Relaxed surfaces of Pd2Ga (Pnma)

Miller indices refer to the conventional cell with roughly a = 5.5 Å, b = 4.1 Å, c = 7.8 Å. A slab's termination, or an adsorbate's site, needn't be the most stable one. Unless it was free, the lattice is the bulk crystal's, which may come from another functional.

A (013) slab (16 Ga and 32 Pd atoms), relaxed in r2SCAN:
48
Lattice="5.5405 0 0 0 14.4488 0 0 0 21.4151" pbc="T T F"
Ga 1.146 2.042 7.308
Pd 1.831 4.536 7.329
Ga 1.624 9.267 7.308
Pd 0.939 11.761 7.329
Pd 0.246 6.887 7.364
Pd 2.524 14.112 7.364
Ga 4.332 4.81 7.542
Ga 3.979 12.035 7.542
Pd 3.714 2.319 7.55
Pd 4.597 9.543 7.55
Pd 3.014 7.178 7.676
Pd 5.297 14.403 7.676
Pd 0.188 3.457 9.269
Pd 2.582 10.682 9.269
Ga 1.638 5.949 9.43
Ga 1.133 13.174 9.43
Pd 1.897 1.167 9.596
Pd 0.873 8.391 9.596
Ga 4.447 1.288 9.721
Ga 3.863 8.513 9.721
Pd 4.62 6.102 9.782
Pd 3.691 13.326 9.782
Pd 2.972 3.81 9.887
Pd 5.339 11.034 9.887
Pd 0.202 0.002 11.528
Pd 2.568 7.226 11.528
Pd 0.921 4.934 11.633
Pd 1.849 12.158 11.633
Ga 1.677 2.523 11.694
Ga 1.093 9.747 11.694
Pd 4.667 2.644 11.819
Pd 3.644 9.869 11.819
Ga 3.903 5.086 11.985
Ga 4.408 12.311 11.985
Pd 2.958 0.354 12.146
Pd 5.353 7.578 12.146
Pd 2.527 3.857 13.739
Pd 0.244 11.082 13.739
Pd 0.943 1.492 13.865
Ga 1.209 6.225 13.873
Pd 1.827 8.717 13.865
Ga 1.561 13.449 13.873
Ga 3.917 1.769 14.107
Pd 5.294 4.148 14.051
Pd 3.709 6.499 14.086
Ga 4.394 8.993 14.107
Pd 3.016 11.373 14.051
Pd 4.601 13.724 14.086

A (013) slab with H added as an adsorbate (32 Ga, 1 H and 64 Pd atoms), relaxed in r2SCAN with the first 48 atoms held:
97
Lattice="11.0809 0 0 0 14.4488 0 0 0 21.4151" pbc="T T F"
Ga 1.146 2.042 6.058
Ga 6.687 2.042 6.058
Pd 1.831 4.536 6.079
Pd 7.372 4.536 6.079
Pd 0.246 6.887 6.114
Pd 5.787 6.887 6.114
Ga 1.624 9.267 6.058
Ga 7.164 9.267 6.058
Pd 0.939 11.761 6.079
Pd 6.48 11.761 6.079
Pd 2.524 14.112 6.114
Pd 8.065 14.112 6.114
Pd 3.714 2.319 6.3
Pd 9.254 2.319 6.3
Ga 4.332 4.81 6.292
Ga 9.872 4.81 6.292
Pd 4.597 9.543 6.3
Pd 10.137 9.543 6.3
Ga 3.979 12.035 6.292
Ga 9.52 12.035 6.292
Pd 3.014 7.178 6.426
Pd 8.554 7.178 6.426
Pd 5.297 14.403 6.426
Pd 10.837 14.403 6.426
Pd 0.188 3.457 8.019
Pd 5.728 3.457 8.019
Pd 2.582 10.682 8.019
Pd 8.123 10.682 8.019
Ga 1.638 5.949 8.18
Ga 7.178 5.949 8.18
Ga 1.133 13.174 8.18
Ga 6.673 13.174 8.18
Pd 1.897 1.167 8.346
Pd 7.437 1.167 8.346
Pd 0.873 8.391 8.346
Pd 6.414 8.391 8.346
Ga 4.447 1.288 8.471
Ga 9.988 1.288 8.471
Pd 4.62 6.102 8.532
Pd 10.16 6.102 8.532
Ga 3.863 8.513 8.471
Ga 9.404 8.513 8.471
Pd 3.691 13.326 8.532
Pd 9.232 13.326 8.532
Pd 2.972 3.81 8.637
Pd 8.513 3.81 8.637
Pd 5.339 11.034 8.637
Pd 10.879 11.034 8.637
Pd 0.203 0.005 10.283
Pd 5.743 0 10.276
Pd 2.564 7.23 10.298
Pd 8.107 7.238 10.286
Ga 1.672 2.528 10.443
Ga 7.216 2.517 10.446
Pd 0.915 4.929 10.378
Pd 6.466 4.935 10.391
Ga 1.092 9.725 10.448
Ga 6.653 9.76 10.437
Pd 1.828 12.15 10.391
Pd 7.404 12.166 10.374
Pd 4.665 2.642 10.571
Pd 10.203 2.645 10.573
Pd 3.641 9.876 10.562
Pd 9.211 9.88 10.578
Ga 3.908 5.085 10.732
Ga 9.439 5.091 10.743
Ga 4.386 12.316 10.739
Ga 9.959 12.321 10.745
Pd 2.958 0.357 10.877
Pd 8.498 0.354 10.918
Pd 5.348 7.593 10.866
Pd 10.889 7.572 10.927
Pd 8.062 3.84 12.494
Pd 2.525 3.873 12.492
Pd 0.224 11.02 12.532
Pd 5.778 11.115 12.481
Pd 0.971 1.498 12.625
Pd 6.45 1.489 12.615
Ga 1.241 6.22 12.607
Ga 6.702 6.227 12.635
Pd 7.298 8.724 12.631
Ga 1.595 13.459 12.63
Ga 7.068 13.456 12.613
Pd 1.863 8.716 12.659
Pd 5.293 4.13 12.809
Pd 10.83 4.164 12.805
Pd 3.751 6.503 12.832
Pd 9.194 6.491 12.848
Pd 8.541 11.385 12.8
Pd 4.555 13.722 12.838
Pd 10.18 13.721 12.842
Ga 3.887 1.771 12.864
Ga 9.487 1.768 12.867
Ga 4.441 8.997 12.857
Ga 9.846 8.974 12.869
Pd 3.022 11.365 12.885
H 1.641 10.348 13.496

A (013) slab with H added as an adsorbate (32 Ga, 1 H and 64 Pd atoms), relaxed in r2SCAN with the first 48 atoms held:
97
Lattice="11.0809 0 0 0 14.4488 0 0 0 21.4151" pbc="T T F"
Ga 1.146 2.042 6.058
Ga 6.687 2.042 6.058
Pd 1.831 4.536 6.079
Pd 7.372 4.536 6.079
Pd 0.246 6.887 6.114
Pd 5.787 6.887 6.114
Ga 1.624 9.267 6.058
Ga 7.164 9.267 6.058
Pd 0.939 11.761 6.079
Pd 6.48 11.761 6.079
Pd 2.524 14.112 6.114
Pd 8.065 14.112 6.114
Pd 3.714 2.319 6.3
Pd 9.254 2.319 6.3
Ga 4.332 4.81 6.292
Ga 9.872 4.81 6.292
Pd 4.597 9.543 6.3
Pd 10.137 9.543 6.3
Ga 3.979 12.035 6.292
Ga 9.52 12.035 6.292
Pd 3.014 7.178 6.426
Pd 8.554 7.178 6.426
Pd 5.297 14.403 6.426
Pd 10.837 14.403 6.426
Pd 0.188 3.457 8.019
Pd 5.728 3.457 8.019
Pd 2.582 10.682 8.019
Pd 8.123 10.682 8.019
Ga 1.638 5.949 8.18
Ga 7.178 5.949 8.18
Ga 1.133 13.174 8.18
Ga 6.673 13.174 8.18
Pd 1.897 1.167 8.346
Pd 7.437 1.167 8.346
Pd 0.873 8.391 8.346
Pd 6.414 8.391 8.346
Ga 4.447 1.288 8.471
Ga 9.988 1.288 8.471
Pd 4.62 6.102 8.532
Pd 10.16 6.102 8.532
Ga 3.863 8.513 8.471
Ga 9.404 8.513 8.471
Pd 3.691 13.326 8.532
Pd 9.232 13.326 8.532
Pd 2.972 3.81 8.637
Pd 8.513 3.81 8.637
Pd 5.339 11.034 8.637
Pd 10.879 11.034 8.637
Pd 2.56 7.23 10.285
Pd 8.101 7.223 10.281
Pd 0.204 14.446 10.279
Pd 5.744 14.442 10.276
Ga 7.226 2.529 10.447
Pd 0.928 4.93 10.396
Pd 6.453 4.933 10.387
Ga 6.623 9.74 10.449
Ga 1.091 9.758 10.439
Pd 7.387 12.15 10.384
Pd 1.854 12.162 10.384
Ga 1.696 2.535 10.455
Pd 4.686 2.645 10.556
Pd 10.215 2.642 10.564
Pd 3.639 9.872 10.567
Pd 9.176 9.874 10.569
Ga 3.896 5.083 10.743
Ga 9.441 5.081 10.735
Ga 4.409 12.309 10.738
Ga 9.94 12.318 10.739
Pd 2.961 0.364 10.892
Pd 8.499 0.355 10.895
Pd 5.335 7.575 10.916
Pd 10.882 7.595 10.871
Pd 8.035 3.868 12.493
Pd 0.243 11.102 12.492
Pd 5.78 11.072 12.493
Pd 0.954 1.512 12.614
Pd 6.482 1.497 12.611
Pd 2.505 3.901 12.586
Ga 6.759 6.222 12.619
Ga 1.123 6.252 12.639
Pd 1.797 8.729 12.615
Pd 7.377 8.715 12.616
Ga 1.566 13.461 12.615
Ga 7.093 13.452 12.612
Ga 3.917 1.775 12.837
Pd 10.802 4.132 12.808
Pd 9.274 6.509 12.832
Pd 3.012 11.373 12.807
Pd 8.557 11.383 12.806
Pd 4.593 13.725 12.838
Pd 10.149 13.741 12.838
Ga 9.446 1.78 12.851
Pd 5.258 4.166 12.857
Pd 3.635 6.497 12.869
Ga 4.361 8.996 12.86
Ga 9.941 9.008 12.858
H 3.764 4.829 13.648

A (013) slab with S added as an adsorbate (32 Ga, 64 Pd and 1 S atoms), relaxed in r2SCAN with the first 48 atoms held:
97
Lattice="11.0809 0 0 0 14.4488 0 0 0 21.4151" pbc="T T F"
Ga 1.146 2.042 6.058
Ga 6.687 2.042 6.058
Pd 1.831 4.536 6.079
Pd 7.372 4.536 6.079
Pd 0.246 6.887 6.114
Pd 5.787 6.887 6.114
Ga 1.624 9.267 6.058
Ga 7.164 9.267 6.058
Pd 0.939 11.761 6.079
Pd 6.48 11.761 6.079
Pd 2.524 14.112 6.114
Pd 8.065 14.112 6.114
Pd 3.714 2.319 6.3
Pd 9.254 2.319 6.3
Ga 4.332 4.81 6.292
Ga 9.872 4.81 6.292
Pd 4.597 9.543 6.3
Pd 10.137 9.543 6.3
Ga 3.979 12.035 6.292
Ga 9.52 12.035 6.292
Pd 3.014 7.178 6.426
Pd 8.554 7.178 6.426
Pd 5.297 14.403 6.426
Pd 10.837 14.403 6.426
Pd 0.188 3.457 8.019
Pd 5.728 3.457 8.019
Pd 2.582 10.682 8.019
Pd 8.123 10.682 8.019
Ga 1.638 5.949 8.18
Ga 7.178 5.949 8.18
Ga 1.133 13.174 8.18
Ga 6.673 13.174 8.18
Pd 1.897 1.167 8.346
Pd 7.437 1.167 8.346
Pd 0.873 8.391 8.346
Pd 6.414 8.391 8.346
Ga 4.447 1.288 8.471
Ga 9.988 1.288 8.471
Pd 4.62 6.102 8.532
Pd 10.16 6.102 8.532
Ga 3.863 8.513 8.471
Ga 9.404 8.513 8.471
Pd 3.691 13.326 8.532
Pd 9.232 13.326 8.532
Pd 2.972 3.81 8.637
Pd 8.513 3.81 8.637
Pd 5.339 11.034 8.637
Pd 10.879 11.034 8.637
Pd 5.741 0.022 10.286
Pd 2.56 7.233 10.285
Pd 8.105 7.22 10.271
Pd 0.218 14.445 10.284
Ga 7.143 2.53 10.425
Pd 0.942 4.92 10.394
Pd 6.426 4.932 10.388
Ga 6.643 9.734 10.445
Ga 1.087 9.761 10.442
Pd 1.857 12.157 10.376
Pd 7.377 12.161 10.394
Ga 1.726 2.501 10.473
Pd 4.594 2.63 10.645
Pd 10.237 2.642 10.557
Pd 3.628 9.868 10.569
Pd 9.191 9.871 10.567
Ga 9.458 5.077 10.723
Ga 4.425 12.294 10.727
Ga 9.934 12.314 10.736
Pd 8.514 0.384 10.837
Ga 3.887 5.095 10.756
Pd 5.343 7.589 10.922
Pd 10.883 7.591 10.852
Pd 2.97 0.313 10.986
Pd 2.443 3.945 12.544
Pd 8.041 3.884 12.456
Pd 5.798 11.02 12.493
Pd 0.241 11.12 12.499
Pd 0.867 1.499 12.618
Pd 6.6 1.467 12.644
Ga 1.129 6.247 12.623
Ga 6.805 6.25 12.576
Pd 1.75 8.733 12.631
Pd 7.429 8.705 12.616
Ga 1.483 13.443 12.606
Ga 7.235 13.445 12.649
Ga 9.409 1.788 12.847
Pd 10.782 4.132 12.807
Pd 9.312 6.505 12.834
Pd 8.563 11.323 12.819
Pd 3.018 11.38 12.807
Pd 4.752 13.605 12.85
Pd 10.046 13.731 12.842
Ga 4.028 1.537 12.935
Pd 5.311 4.239 12.865
Pd 3.638 6.548 12.857
Ga 4.327 9.005 12.871
Ga 9.99 8.994 12.868
S 3.772 3.24 14.378

A (013) slab with S added as an adsorbate (32 Ga, 64 Pd and 1 S atoms), relaxed in r2SCAN with the first 48 atoms held:
97
Lattice="11.0809 0 0 0 14.4488 0 0 0 21.4151" pbc="T T F"
Ga 1.146 2.042 6.058
Ga 6.687 2.042 6.058
Pd 1.831 4.536 6.079
Pd 7.372 4.536 6.079
Pd 0.246 6.887 6.114
Pd 5.787 6.887 6.114
Ga 1.624 9.267 6.058
Ga 7.164 9.267 6.058
Pd 0.939 11.761 6.079
Pd 6.48 11.761 6.079
Pd 2.524 14.112 6.114
Pd 8.065 14.112 6.114
Pd 3.714 2.319 6.3
Pd 9.254 2.319 6.3
Ga 4.332 4.81 6.292
Ga 9.872 4.81 6.292
Pd 4.597 9.543 6.3
Pd 10.137 9.543 6.3
Ga 3.979 12.035 6.292
Ga 9.52 12.035 6.292
Pd 3.014 7.178 6.426
Pd 8.554 7.178 6.426
Pd 5.297 14.403 6.426
Pd 10.837 14.403 6.426
Pd 0.188 3.457 8.019
Pd 5.728 3.457 8.019
Pd 2.582 10.682 8.019
Pd 8.123 10.682 8.019
Ga 1.638 5.949 8.18
Ga 7.178 5.949 8.18
Ga 1.133 13.174 8.18
Ga 6.673 13.174 8.18
Pd 1.897 1.167 8.346
Pd 7.437 1.167 8.346
Pd 0.873 8.391 8.346
Pd 6.414 8.391 8.346
Ga 4.447 1.288 8.471
Ga 9.988 1.288 8.471
Pd 4.62 6.102 8.532
Pd 10.16 6.102 8.532
Ga 3.863 8.513 8.471
Ga 9.404 8.513 8.471
Pd 3.691 13.326 8.532
Pd 9.232 13.326 8.532
Pd 2.972 3.81 8.637
Pd 8.513 3.81 8.637
Pd 5.339 11.034 8.637
Pd 10.879 11.034 8.637
Pd 0.198 0.004 10.285
Pd 5.741 0.016 10.284
Pd 2.57 7.222 10.277
Pd 8.113 7.227 10.301
Ga 1.67 2.514 10.447
Ga 7.204 2.518 10.445
Pd 0.927 4.934 10.39
Pd 6.463 4.926 10.374
Ga 6.667 9.76 10.434
Pd 1.841 12.15 10.375
Pd 7.389 12.174 10.378
Ga 1.103 9.722 10.466
Pd 4.65 2.644 10.582
Pd 10.202 2.646 10.567
Pd 3.64 9.867 10.591
Pd 9.225 9.852 10.59
Ga 3.917 5.095 10.739
Ga 4.402 12.322 10.732
Ga 9.944 12.308 10.744
Ga 9.469 5.104 10.758
Pd 2.957 0.345 10.908
Pd 8.501 0.361 10.884
Pd 5.354 7.578 10.855
Pd 10.895 7.575 10.864
Pd 2.558 3.84 12.48
Pd 8.082 3.85 12.483
Pd 0.24 11.076 12.478
Pd 5.779 11.121 12.487
Pd 0.947 1.48 12.627
Pd 6.502 1.5 12.634
Ga 1.285 6.172 12.635
Ga 6.757 6.213 12.604
Pd 7.262 8.713 12.635
Ga 1.533 13.445 12.619
Ga 7.141 13.474 12.637
Pd 1.945 8.762 12.674
Pd 5.329 4.129 12.81
Pd 10.842 4.108 12.814
Pd 3.784 6.499 12.84
Pd 3.021 11.425 12.793
Pd 8.534 11.365 12.812
Pd 4.642 13.739 12.847
Pd 10.109 13.725 12.848
Ga 3.928 1.75 12.876
Ga 9.459 1.769 12.863
Pd 9.238 6.496 12.877
Ga 4.488 8.989 12.85
Ga 9.793 9.057 12.941
S 0.181 7.677 14.148
